Relaxed point defects in GaNbP2SO12 (Cc)

Each is one defect in a periodic cell, named by the atoms that it adds and removes. Nearby atoms may have rearranged, and its site needn't be the most stable one. Unless it was free, the lattice is the bulk crystal's, which may come from another functional.

Mo in place of one Nb atom (Ga6MoNb5O72P12S6, charge -1, atomic moments summing to 1.9 μB), loosely relaxed in HSE06:
102
Lattice="4.9539 0 -7.3156 -9.8389 0 -7.2246 7.3964 12.8288 -0.0455" pbc="T T T"
O -3.481 1.346 -13.362
O 3.603 9.828 -12.481
O -0.972 5.814 -12.364
P 2.4 8.837 -12.353
O 4.983 12.297 -12.432
P 0.439 5.152 -12.289
S -2.741 0.913 -12.217
O -1.506 1.646 -12.143
O 0.3 3.681 -12.094
O 1.159 9.588 -12.039
O -6.177 1.6 -11.218
O 1.128 5.798 -11.052
O 2.821 7.949 -11.144
O -3.516 0.975 -10.982
O -4.382 3.764 -11.015
Ga 0.023 10.696 -10.953
Ga -0.029 2.209 -10.941
O -0.293 0.603 -9.886
Mo -4.869 2.179 -9.893
O -1.237 3.237 -9.906
Nb 2.514 6.529 -9.885
O -0.425 9.123 -9.853
O -1.183 11.762 -9.925
O 1.564 11.123 -9.761
O 1.484 2.833 -9.706
O 8.552 11.648 -8.957
O -6.166 3.19 -8.901
O 4.061 7.073 -8.867
O 1.258 7.532 -8.887
O -5.402 0.468 -8.756
P 5.442 7.812 -8.793
O -3.339 2.525 -8.735
P -2.063 3.396 -8.665
O 2.307 4.859 -8.736
P -0.134 8.243 -8.684
S 2.149 11.863 -8.662
P 7.31 12.58 -8.727
O 3.535 2.839 -8.577
S 2.206 3.38 -8.595
O 5.207 9.267 -8.57
O 3.54 11.486 -8.587
O -3.84 7.094 -8.548
O -2.398 4.823 -8.401
O -1.143 7.183 -8.427
O 6.147 11.746 -8.363
O 6.166 7.168 -7.584
O 0.367 0.612 -7.475
O -1.256 2.819 -7.449
O 8.92 7.429 -7.399
O 0.113 9.085 -7.403
Ga 4.878 10.716 -7.37
O -1.304 11.428 -7.444
O 1.461 11.511 -7.401
Ga 4.924 2.122 -7.331
O 1.503 3.169 -7.326
Ga -2.474 6.366 -7.312
O 3.61 1.055 -6.438
O 3.645 9.63 -6.396
Nb 7.406 6.351 -6.304
O -2.626 8.01 -6.278
Nb 0.046 2.054 -6.232
O 4.648 3.628 -6.178
O -3.768 5.5 -6.216
O 6.396 10.073 -6.188
Nb 0.02 10.614 -6.235
O 4.525 12.222 -6.197
O -1.001 5.638 -6.124
O 6.028 5.521 -5.357
O -1.297 1.12 -5.267
O 1.516 1.422 -5.165
O 7.285 8.092 -5.201
O 1.503 9.94 -5.178
P 2.965 0.814 -5.104
O -0.086 3.717 -5.053
P 2.938 9.319 -5.112
S 7.111 9.55 -5.059
P -2.607 0.302 -5.006
P 4.865 4.498 -4.98
S -0.295 5.185 -4.96
O 8.394 10.194 -4.984
O 0.981 5.844 -4.899
O 2.858 7.851 -4.87
O 10.269 12.181 -4.852
O -3.713 1.236 -4.691
O 3.657 5.308 -4.66
O 3.628 10.037 -3.916
O 6.354 9.726 -3.812
O 5.178 12.293 -3.797
O -1.076 5.375 -3.734
Ga 2.459 6.396 -3.673
O 1.241 7.56 -2.745
Nb 4.942 10.769 -2.651
O 2.023 4.91 -2.522
O 3.948 7.021 -2.451
O 6.468 11.311 -1.587
O 4.742 9.084 -1.549
P 7.853 12.047 -1.47
P 2.391 3.99 -1.4
S 4.659 7.61 -1.356
O 0.223 0.675 -1.243
O 1.283 3.08 -1.017
O 2.771 4.881 -0.156

Mn in place of one Ga atom (Ga5MnNb6O72P12S6, charge +4, atomic moments summing to 3.8 μB), loosely relaxed in r2SCAN:
102
Lattice="4.9539 0 -7.3156 -9.8389 0 -7.2246 7.3964 12.8288 -0.0455" pbc="T T T"
O -3.394 1.366 -13.588
O 3.587 9.865 -12.477
P 0.512 5.066 -12.372
O -0.943 5.614 -12.424
O 4.999 12.397 -12.433
S -2.743 1.012 -12.313
P 2.421 8.841 -12.294
O -1.547 1.812 -12.18
O 0.537 3.597 -12.087
O 0.555 12.19 -12.075
O 1.143 9.541 -11.97
O -3.652 1.148 -11.171
O 1.174 5.853 -11.213
O 2.894 7.982 -11.085
Ga 0.047 2.127 -10.963
O -4.59 3.765 -10.973
Ga 0.015 10.731 -10.957
O -1.101 3.292 -9.89
Nb 2.504 6.471 -9.925
O -1.178 11.881 -9.9
O -0.502 0.637 -9.847
Nb -4.924 2.22 -9.828
O -0.459 9.195 -9.848
O 1.634 2.521 -9.699
O 1.547 11.11 -9.729
O 1.229 7.536 -8.958
O 8.632 11.84 -9.018
O -5.239 0.474 -8.857
O 2.176 4.735 -8.873
O -3.287 2.614 -8.816
O -6.185 3.202 -8.774
O 4.073 6.908 -8.81
P -1.983 3.44 -8.676
P 5.403 7.694 -8.695
P -0.121 8.288 -8.694
S 2.206 11.823 -8.656
P 7.266 12.561 -8.745
S 2.223 3.268 -8.608
O 5.055 9.167 -8.584
O 3.595 11.434 -8.607
O 3.644 2.901 -8.5
O -2.369 4.9 -8.529
O -3.808 7.219 -8.531
O 6.261 11.494 -8.471
O -1.155 7.249 -8.423
O 8.869 7.304 -7.464
O 0.13 0.587 -7.435
O -1.273 2.938 -7.414
O 7.486 4.852 -7.446
O 6.092 7.207 -7.414
O 0.155 9.14 -7.425
Ga 4.944 10.699 -7.363
O -1.277 11.499 -7.419
O 1.524 11.623 -7.368
Mn 4.964 2.136 -7.317
O 1.532 3.061 -7.336
Ga -2.463 6.442 -7.314
O 3.696 1.172 -6.357
O -3.786 5.415 -6.376
O 3.605 9.674 -6.438
O 4.76 12.255 -6.284
Nb 0.01 2.081 -6.19
O 4.877 3.628 -6.219
O -1.04 5.618 -6.151
Nb 7.429 6.377 -6.224
O -2.629 7.988 -6.203
O 6.352 9.894 -6.161
Nb 0.041 10.645 -6.204
O -1.395 1.303 -5.169
O 1.497 1.342 -5.188
O 6.023 5.569 -5.192
P 2.955 0.834 -5.063
O 0.069 3.789 -5.078
O 7.508 8.077 -5.117
P 2.947 9.357 -5.113
O 1.501 9.94 -5.149
P -2.553 0.262 -5.001
P 4.854 4.555 -5.019
S -0.279 5.24 -4.984
S 7.136 9.524 -5.006
O 8.342 10.332 -4.958
O 3.552 5.255 -4.854
O 0.932 6.034 -4.91
O 2.923 7.891 -4.819
O -3.832 0.957 -4.679
O 3.637 10.138 -3.971
O 3.533 1.646 -3.887
O 5.348 12.233 -3.852
O 6.362 9.621 -3.752
O -1.072 5.354 -3.741
Ga 2.487 6.377 -3.718
Nb 4.945 10.762 -2.655
O 2.048 4.84 -2.599
O 1.313 7.482 -2.595
O 4.046 6.823 -2.521
O 4.534 9.035 -1.633
O 6.504 11.246 -1.542
P 2.308 3.993 -1.389
S 4.63 7.556 -1.414
P 7.831 12.036 -1.427
O 0.065 0.685 -1.214
O 1.224 2.969 -1.162

Mn in place of one Ga atom (Ga5MnNb6O72P12S6, charge +2, atomic moments summing to 3.8 μB), loosely relaxed in r2SCAN:
102
Lattice="4.9539 0 -7.3156 -9.8389 0 -7.2246 7.3964 12.8288 -0.0455" pbc="T T T"
O -3.454 1.352 -13.505
P 0.509 5.059 -12.4
O -0.931 5.667 -12.429
O 4.896 12.329 -12.388
S -2.733 0.969 -12.283
O -1.479 1.683 -12.26
P 2.367 8.842 -12.318
O 0.457 3.586 -12.139
O 1.255 9.724 -11.889
O 1.237 5.777 -11.233
O -3.527 1.187 -11.069
O 2.878 7.967 -11.13
O -6.247 1.545 -10.998
Ga 0.028 2.154 -10.961
O -4.591 3.744 -11.011
Ga -0.046 10.79 -10.947
O -1.159 3.297 -10.009
O -0.427 0.634 -9.866
Nb 2.518 6.502 -9.925
O -0.453 9.23 -9.864
Nb -4.859 2.252 -9.787
O 1.364 11.448 -9.665
O 1.598 2.635 -9.65
O 8.538 11.683 -9.053
O 1.155 7.477 -9.012
O -3.291 2.812 -8.795
O 2.266 4.794 -8.792
O 4.028 7.055 -8.8
O -4.969 0.563 -8.689
O -6.148 3.193 -8.741
P -1.909 3.543 -8.73
P 5.427 7.745 -8.748
P -0.104 8.359 -8.698
P 7.289 12.578 -8.742
S 2.248 3.326 -8.559
O -3.81 7.109 -8.606
O 5.252 9.227 -8.607
O 3.481 11.245 -8.639
S 2.2 11.916 -8.592
O 3.653 2.878 -8.505
O -2.12 5.003 -8.504
O 6.158 11.701 -8.347
O -1.196 7.464 -8.247
O 0.369 0.606 -7.485
O -1.184 2.885 -7.528
O 6.117 7.166 -7.484
O 8.881 7.226 -7.503
O 0.391 9.235 -7.51
O -1.244 11.458 -7.492
O 7.467 4.78 -7.395
Ga 4.893 10.642 -7.378
Mn 4.944 2.119 -7.307
O 1.578 3.13 -7.269
Ga -2.493 6.444 -7.299
O 1.546 11.77 -7.278
O 3.6 9.535 -6.472
O -3.801 5.355 -6.414
O 3.662 1.277 -6.28
O 4.929 3.682 -6.283
Nb 7.411 6.353 -6.257
Nb 0.035 2.058 -6.234
O -2.91 7.965 -6.175
Nb 0.065 10.65 -6.244
O 4.512 12.138 -6.229
O 6.331 9.952 -6.135
O -1.118 5.728 -6.015
O -1.354 1.109 -5.338
O -1.324 9.715 -5.326
O 6.007 5.605 -5.177
O 7.459 8.062 -5.175
O 1.53 9.971 -5.152
O 1.504 1.475 -5.091
O -0.153 3.73 -5.087
P 2.938 9.291 -5.14
P -2.593 0.204 -5.02
P 2.935 0.877 -4.999
P 4.862 4.554 -5.044
O 0.984 5.839 -4.953
S 7.147 9.52 -5.029
O 8.389 10.267 -5.021
S -0.316 5.207 -4.937
O 3.544 5.221 -4.869
O 10.273 12.223 -4.906
O 2.813 7.831 -4.848
O -3.745 1.07 -4.657
O 3.7 10.019 -4.006
O 5.302 12.207 -3.845
Ga 2.442 6.318 -3.714
O 6.436 9.626 -3.74
O -0.979 5.369 -3.628
O 8.519 11.896 -2.755
O 1.252 7.41 -2.673
Nb 4.951 10.704 -2.662
O 2.048 4.784 -2.561
O 4.022 6.79 -2.567
O 4.564 8.969 -1.645
S 4.637 7.488 -1.451
O 6.449 11.226 -1.512
P 7.788 12.032 -1.452
P 2.319 3.939 -1.36
O 0.019 0.654 -1.137
O 1.268 2.875 -1.148

Mn in place of one Ga atom (Ga5MnNb6O72P12S6, atomic moments summing to 3.8 μB), loosely relaxed in r2SCAN:
102
Lattice="4.9539 0 -7.3156 -9.8389 0 -7.2246 7.3964 12.8288 -0.0455" pbc="T T T"
O -3.504 1.374 -13.202
P 0.491 5.053 -12.402
O -0.921 5.744 -12.404
P 2.363 8.8 -12.352
O 4.844 12.217 -12.309
O -1.359 1.463 -12.226
O 0.332 3.588 -12.167
S -2.681 0.876 -12.142
O 1.259 9.678 -11.902
O -6.086 1.423 -11.175
O 1.263 5.724 -11.231
O 2.895 7.942 -11.169
O -4.491 3.658 -11.093
Ga -0.028 2.161 -10.96
Ga -0.032 10.72 -10.966
O -3.307 1.088 -10.817
O -1.367 3.202 -10.069
Nb -4.833 2.202 -9.856
Nb 2.526 6.504 -9.92
O -0.398 0.621 -9.837
O -0.475 9.212 -9.844
O 1.397 11.358 -9.661
O 1.271 2.897 -9.648
O -6.236 3.148 -8.968
O 1.143 7.477 -9.042
O 8.57 11.69 -9.036
O 4.003 7.107 -8.791
P 5.416 7.788 -8.783
O -5.084 0.551 -8.692
O -3.401 2.834 -8.697
O 3.455 2.846 -8.74
P -1.978 3.502 -8.734
O 2.232 4.897 -8.734
P -0.12 8.332 -8.689
P 7.319 12.582 -8.712
S 2.141 3.403 -8.619
O -3.867 7.026 -8.616
O 3.523 11.318 -8.638
S 2.197 11.898 -8.591
O -2.097 4.97 -8.496
O 5.278 9.256 -8.549
O 6.206 11.709 -8.274
O -1.211 7.434 -8.25
O -1.193 2.826 -7.569
O 6.179 7.119 -7.6
O 0.444 0.614 -7.477
O 0.4 9.183 -7.495
O -1.189 11.431 -7.532
O 8.947 7.409 -7.361
Mn 4.898 2.109 -7.345
O 1.559 3.188 -7.273
Ga -2.511 6.397 -7.309
Ga 4.892 10.681 -7.346
O 1.564 11.714 -7.272
O 3.602 1.052 -6.451
O -3.803 5.324 -6.407
O 3.612 9.597 -6.439
Nb 0.085 2.08 -6.262
Nb 7.447 6.342 -6.31
O 4.523 3.632 -6.239
O -2.931 7.936 -6.206
Nb 0.073 10.618 -6.235
O 4.492 12.215 -6.223
O 6.31 10.021 -6.059
O -1.105 5.757 -6.002
O 6.052 5.424 -5.379
O -1.337 9.683 -5.365
O -1.284 1.114 -5.344
O 7.264 8.009 -5.157
P 2.952 0.784 -5.115
O 1.558 1.494 -5.111
O -0.17 3.738 -5.098
P 4.822 4.509 -5.06
P 2.954 9.308 -5.122
O 1.533 9.972 -5.12
P -2.551 0.253 -5.012
O 1.02 5.813 -4.983
S 7.121 9.486 -4.997
O 8.433 10.094 -5.037
S -0.299 5.216 -4.938
O 2.834 7.839 -4.885
O 10.19 12.143 -4.948
O 3.667 5.341 -4.656
O -3.632 1.158 -4.56
O 3.716 9.99 -3.948
O 5.349 12.207 -3.866
Ga 2.405 6.417 -3.697
O 6.48 9.65 -3.679
O -0.937 5.386 -3.619
O 1.141 7.508 -2.776
O 8.543 11.816 -2.814
O 1.997 4.89 -2.581
Nb 4.988 10.75 -2.648
O 3.858 7.031 -2.429
O 4.744 9.074 -1.513
O 6.474 11.324 -1.505
P 7.864 12.047 -1.495
P 2.344 4.019 -1.418
S 4.641 7.594 -1.357
O 0.265 0.69 -1.24
O 1.242 3.116 -1.002
O 2.828 4.872 -0.209

Mn in place of one Ga atom (Ga5MnNb6O72P12S6, charge -2, atomic moments summing to 3.9 μB), loosely relaxed in r2SCAN:
102
Lattice="4.9539 0 -7.3156 -9.8389 0 -7.2246 7.3964 12.8288 -0.0455" pbc="T T T"
O -3.555 1.318 -13.186
P 0.484 5.07 -12.373
O -0.914 5.791 -12.361
P 2.38 8.773 -12.347
O 4.862 12.187 -12.307
O -1.385 1.453 -12.225
O 0.27 3.609 -12.158
S -2.702 0.842 -12.146
O 1.23 9.595 -11.893
O -6.105 1.431 -11.188
O -4.362 3.598 -11.22
O 1.291 5.705 -11.216
O 2.968 7.94 -11.2
Ga -0.033 10.649 -10.956
Ga -0.054 2.169 -10.948
O -3.306 1.028 -10.804
O -1.417 3.178 -10.068
Nb -4.818 2.218 -9.927
Nb 2.589 6.481 -9.915
O -0.364 0.614 -9.841
O -0.512 9.149 -9.844
O 1.19 2.983 -9.618
O 1.37 11.316 -9.619
O -6.12 3.372 -9.125
O 1.16 7.464 -9.041
O 8.488 11.596 -9.009
O 3.418 2.829 -8.803
O 4.055 7.132 -8.785
P 5.443 7.848 -8.806
O -5.193 0.574 -8.7
O -3.407 2.771 -8.67
P -1.999 3.453 -8.711
P -0.106 8.272 -8.696
P 7.32 12.573 -8.703
S 2.127 3.422 -8.607
O 2.219 4.909 -8.64
O -3.879 6.994 -8.613
O 5.286 9.314 -8.557
O 3.514 11.396 -8.642
S 2.165 11.928 -8.583
O -2.128 4.923 -8.468
O -1.198 7.366 -8.258
O 6.129 11.817 -8.238
O 6.251 7.185 -7.65
O -1.176 2.792 -7.572
O -1.167 11.412 -7.587
O 0.5 0.589 -7.488
O 0.378 9.139 -7.496
Mn 4.878 2.146 -7.394
O 1.579 3.144 -7.251
Ga -2.508 6.374 -7.302
O 9.012 7.447 -7.281
Ga 4.859 10.727 -7.343
O 1.571 11.712 -7.248
O 3.6 9.589 -6.469
O 3.505 1.007 -6.445
O -3.815 5.326 -6.388
Nb 0.116 2.039 -6.255
O 4.444 3.804 -6.274
Nb 7.474 6.373 -6.318
Nb 0.057 10.608 -6.274
O -2.909 7.921 -6.22
O 4.403 12.198 -6.162
O 6.305 10.063 -6.083
O -1.096 5.72 -5.984
O -1.307 1.081 -5.387
O 6.068 5.489 -5.39
O -1.38 9.72 -5.39
O 7.234 8.04 -5.182
P 2.927 0.731 -5.108
O -0.142 3.709 -5.088
P 4.843 4.551 -5.058
P 2.95 9.298 -5.143
O 1.524 9.941 -5.141
O 8.443 10.092 -5.091
P -2.582 0.278 -4.992
O 1.503 1.408 -5.038
O 1.053 5.785 -5
S 7.118 9.517 -5.026
S -0.267 5.183 -4.932
O 2.851 7.818 -4.922
O 10.227 12.096 -4.866
O -3.638 1.236 -4.581
O 3.776 5.373 -4.429
O 3.719 9.963 -3.974
O 5.3 12.276 -3.823
Ga 2.402 6.452 -3.683
O 6.493 9.683 -3.708
O -0.88 5.355 -3.605
O 8.502 11.689 -2.869
O 1.143 7.607 -2.825
Nb 4.986 10.744 -2.648
O 1.914 5.004 -2.526
O 3.801 7.094 -2.339
P 7.853 12.014 -1.555
P 2.407 4.08 -1.451
O 6.471 11.265 -1.5
O 0.257 0.635 -1.352
O 4.788 9.084 -1.448
S 4.654 7.62 -1.305
O 1.444 3.065 -1.002
O 2.894 4.938 -0.228

Mn in place of one Ga atom (Ga5MnNb6O72P12S6, charge -1, atomic moments summing to 4.8 μB), loosely relaxed in r2SCAN:
102
Lattice="4.9539 0 -7.3156 -9.8389 0 -7.2246 7.3964 12.8288 -0.0455" pbc="T T T"
O -3.524 1.326 -13.206
P 0.48 5.065 -12.383
O -0.918 5.777 -12.37
P 2.383 8.779 -12.357
O 4.872 12.196 -12.31
O -1.37 1.455 -12.224
O 0.3 3.601 -12.16
S -2.691 0.856 -12.148
O 1.25 9.611 -11.889
O -6.127 1.43 -11.166
O -4.399 3.619 -11.196
O 1.277 5.712 -11.212
O 2.933 7.912 -11.191
Ga -0.053 2.171 -10.951
Ga -0.029 10.663 -10.955
O -3.31 1.043 -10.817
O -1.398 3.188 -10.064
Nb -4.827 2.225 -9.911
Nb 2.559 6.495 -9.914
O -0.483 9.14 -9.853
O -0.378 0.616 -9.841
O 1.206 2.972 -9.63
O 1.387 11.31 -9.629
O -6.122 3.348 -9.084
O 1.185 7.468 -9.036
O 8.532 11.647 -9.026
O 3.423 2.817 -8.79
O 4.036 7.13 -8.803
P 5.436 7.84 -8.798
O -5.181 0.569 -8.699
O -3.402 2.778 -8.677
P -1.999 3.464 -8.716
O 2.26 4.906 -8.703
P -0.102 8.288 -8.685
P 7.324 12.59 -8.701
S 2.134 3.409 -8.615
O -3.859 7.027 -8.612
O 5.27 9.306 -8.559
O 3.522 11.393 -8.634
S 2.173 11.924 -8.586
O -2.126 4.935 -8.478
O -1.168 7.357 -8.248
O 6.177 11.778 -8.233
O -1.183 2.809 -7.564
O 6.213 7.176 -7.628
O -1.19 11.399 -7.56
O 0.495 0.619 -7.489
O 0.393 9.151 -7.496
Mn 4.893 2.131 -7.382
O 1.562 3.192 -7.262
Ga -2.507 6.374 -7.308
O 8.989 7.442 -7.317
Ga 4.866 10.718 -7.344
O 1.561 11.705 -7.256
O 3.602 9.596 -6.464
O 3.515 1.023 -6.429
O -3.813 5.334 -6.388
O 4.481 3.784 -6.287
Nb 7.457 6.356 -6.311
Nb 0.06 10.613 -6.256
Nb 0.1 2.056 -6.249
O -2.898 7.926 -6.224
O 4.433 12.205 -6.173
O 6.303 10.05 -6.075
O -1.116 5.723 -5.98
O -1.293 1.089 -5.37
O 6.057 5.496 -5.367
O -1.347 9.695 -5.36
O 7.242 8.034 -5.168
P 2.921 0.742 -5.098
O 1.5 1.426 -5.056
O -0.139 3.723 -5.082
P 4.833 4.55 -5.068
P 2.953 9.302 -5.14
O 1.529 9.947 -5.136
O 8.435 10.094 -5.066
P -2.568 0.269 -4.993
O 1.021 5.82 -4.985
S 7.114 9.508 -5.014
S -0.286 5.197 -4.927
O 2.857 7.828 -4.908
O 10.205 12.102 -4.879
O -3.622 1.208 -4.544
O 3.72 5.361 -4.514
O 3.715 9.986 -3.971
O 5.325 12.238 -3.834
Ga 2.406 6.447 -3.686
O 6.472 9.676 -3.698
O -0.918 5.363 -3.602
O 1.153 7.591 -2.804
O 8.512 11.689 -2.842
Nb 4.98 10.748 -2.646
O 1.927 4.985 -2.549
O 3.84 7.04 -2.375
P 2.394 4.068 -1.458
O 4.755 9.076 -1.509
O 6.461 11.245 -1.496
P 7.845 12 -1.535
O 0.227 0.62 -1.331
S 4.651 7.602 -1.329
O 1.409 3.064 -1.034
O 2.853 4.927 -0.228

Mn in place of one Ga atom (Ga5MnNb6O72P12S6, charge +1, atomic moments summing to 2.9 μB), loosely relaxed in r2SCAN:
102
Lattice="4.9539 0 -7.3156 -9.8389 0 -7.2246 7.3964 12.8288 -0.0455" pbc="T T T"
O -3.454 1.341 -13.5
P 0.519 5.056 -12.403
O -0.932 5.659 -12.429
O 4.903 12.328 -12.38
S -2.729 0.965 -12.277
O -1.481 1.687 -12.259
P 2.368 8.846 -12.311
O 0.478 3.587 -12.127
O 1.268 9.736 -11.87
O 1.246 5.792 -11.239
O -3.529 1.183 -11.067
O 2.9 7.985 -11.119
O -6.243 1.563 -10.989
Ga 0.033 2.161 -10.956
O -4.574 3.748 -11.003
Ga -0.04 10.789 -10.933
O -1.144 3.314 -10.007
O -0.435 0.649 -9.854
Nb 2.523 6.522 -9.926
O -0.462 9.236 -9.851
Nb -4.842 2.263 -9.775
O 1.613 2.626 -9.637
O 1.36 11.458 -9.649
O 8.537 11.695 -9.056
O 1.149 7.479 -9.015
O -3.279 2.822 -8.796
O 2.263 4.797 -8.793
O 4.027 7.062 -8.796
O -4.971 0.574 -8.682
O -6.138 3.197 -8.73
P -1.895 3.567 -8.734
P 5.436 7.756 -8.749
P -0.108 8.361 -8.69
P 7.28 12.588 -8.737
S 2.253 3.333 -8.55
O -3.805 7.135 -8.604
O 5.276 9.235 -8.607
O 3.486 11.26 -8.641
S 2.205 11.924 -8.582
O 3.665 2.899 -8.49
O -2.106 5.02 -8.501
O 6.157 11.716 -8.328
O -1.196 7.483 -8.213
O 0.384 0.614 -7.482
O -1.175 2.897 -7.528
O 6.125 7.168 -7.48
O 8.893 7.235 -7.49
O 0.417 9.243 -7.515
O -1.236 11.458 -7.487
O 7.469 4.78 -7.39
Ga 4.895 10.632 -7.377
Mn 4.948 2.117 -7.299
O 1.586 3.137 -7.259
Ga -2.503 6.445 -7.287
O 1.558 11.779 -7.265
O 3.615 9.52 -6.477
O -3.801 5.351 -6.415
O 3.66 1.284 -6.271
O 4.941 3.68 -6.27
Nb 7.419 6.357 -6.254
Nb 0.027 2.057 -6.237
O -2.921 7.965 -6.154
Nb 0.083 10.635 -6.234
O 4.514 12.128 -6.217
O 6.347 9.95 -6.13
O -1.114 5.73 -6.009
O -1.36 1.119 -5.341
O -1.319 9.718 -5.331
O 6.005 5.613 -5.174
O 7.472 8.063 -5.16
P 2.956 9.275 -5.151
O 1.537 9.954 -5.153
O 1.503 1.482 -5.082
O -0.152 3.731 -5.081
P -2.597 0.202 -5.019
P 2.935 0.89 -4.985
P 4.867 4.558 -5.034
O 0.989 5.835 -4.954
S 7.156 9.521 -5.019
O 8.399 10.27 -5.01
S -0.313 5.208 -4.933
O 3.544 5.209 -4.855
O 10.278 12.235 -4.888
O 2.842 7.822 -4.839
O -3.749 1.057 -4.642
O 3.707 10.029 -4.015
O 5.323 12.218 -3.839
Ga 2.437 6.331 -3.709
O 6.441 9.629 -3.734
O -0.971 5.372 -3.622
O 1.252 7.405 -2.67
Nb 4.937 10.716 -2.671
O 8.521 11.905 -2.749
O 2.053 4.775 -2.56
O 4.023 6.78 -2.549
O 4.549 8.975 -1.649
O 6.451 11.226 -1.509
P 2.326 3.94 -1.356
S 4.638 7.497 -1.445
P 7.791 12.029 -1.442
O 0.016 0.653 -1.127
O 1.279 2.87 -1.137

Mn in place of one Ga atom (Ga5MnNb6O72P12S6, charge +1, atomic moments summing to 2.9 μB), loosely relaxed in HSE06:
102
Lattice="4.9539 0 -7.3156 -9.8389 0 -7.2246 7.3964 12.8288 -0.0455" pbc="T T T"
O -3.413 1.418 -13.534
O 4.903 12.363 -12.457
P 0.513 5.089 -12.354
O -0.921 5.718 -12.436
S -2.752 0.98 -12.3
P 2.395 8.84 -12.309
O -1.525 1.706 -12.194
O 0.439 3.626 -12.086
O 1.23 9.673 -11.943
O 1.189 5.821 -11.16
O -3.614 1.14 -11.14
O -6.26 1.572 -11.062
O 2.874 7.983 -11.094
O -4.606 3.74 -10.989
Ga 0.046 2.158 -10.949
Ga -0.014 10.74 -10.945
O -0.39 0.607 -9.873
O -1.112 3.273 -9.936
Nb 2.517 6.517 -9.914
Nb -4.883 2.229 -9.811
O -0.406 9.198 -9.843
O 1.648 2.632 -9.697
O 1.462 11.318 -9.722
O 8.579 11.715 -8.995
O 1.209 7.484 -8.939
O -5.059 0.515 -8.765
O -3.298 2.721 -8.847
O -6.182 3.132 -8.761
O 2.312 4.768 -8.824
O 4.033 7.003 -8.813
P -1.939 3.508 -8.715
P 5.417 7.734 -8.721
P -0.103 8.308 -8.687
P 7.278 12.56 -8.741
S 2.253 3.313 -8.588
O 5.2 9.194 -8.553
O 3.515 11.291 -8.609
S 2.203 11.869 -8.629
O 3.626 2.824 -8.469
O -2.228 4.946 -8.495
O -3.851 7.111 -8.54
O 6.182 11.631 -8.397
O -1.184 7.371 -8.331
O 0.282 0.6 -7.466
O -1.252 2.872 -7.472
O 6.103 7.134 -7.46
O 8.864 7.367 -7.451
O 0.288 9.18 -7.451
O -1.277 11.444 -7.456
Ga 4.915 10.638 -7.363
O 1.502 11.703 -7.356
Mn 4.955 2.11 -7.297
O 1.521 3.133 -7.342
Ga -2.471 6.413 -7.3
O 3.642 9.602 -6.384
O 3.745 1.137 -6.317
O -3.738 5.39 -6.322
Nb 7.432 6.371 -6.257
Nb 0.01 2.062 -6.245
O 4.751 3.62 -6.211
O -2.766 7.973 -6.184
O 6.387 9.956 -6.15
Nb 0.047 10.623 -6.233
O 4.616 12.184 -6.248
O -0.992 5.713 -6.112
O -1.327 1.163 -5.262
O 1.543 1.47 -5.199
O 6.074 5.49 -5.243
O -1.313 9.769 -5.24
O 1.522 10.022 -5.158
O -0.094 3.744 -5.103
O 7.397 8.054 -5.134
P 2.934 9.337 -5.097
P -2.579 0.24 -5.025
P 2.951 0.848 -5.04
P 4.851 4.55 -5.023
S -0.285 5.213 -4.97
S 7.133 9.513 -5.013
O 8.389 10.215 -4.969
O 1 5.848 -4.9
O 10.257 12.207 -4.882
O 3.626 5.351 -4.807
O 2.778 7.885 -4.825
O -3.757 1.077 -4.693
O 3.648 10.046 -3.912
O 6.383 9.659 -3.763
O 5.271 12.232 -3.839
O -1.045 5.385 -3.73
Ga 2.45 6.395 -3.684
O 8.6 11.859 -2.712
O 2.122 4.804 -2.582
O 1.25 7.424 -2.633
Nb 4.941 10.757 -2.647
O 3.982 6.973 -2.503
O 4.675 9.064 -1.557
O 6.462 11.31 -1.541
P 2.347 3.981 -1.365
S 4.64 7.589 -1.387
P 7.83 12.046 -1.445
O 0.163 0.7 -1.172
O 1.216 3.034 -1.073
O 2.654 4.854 -0.131
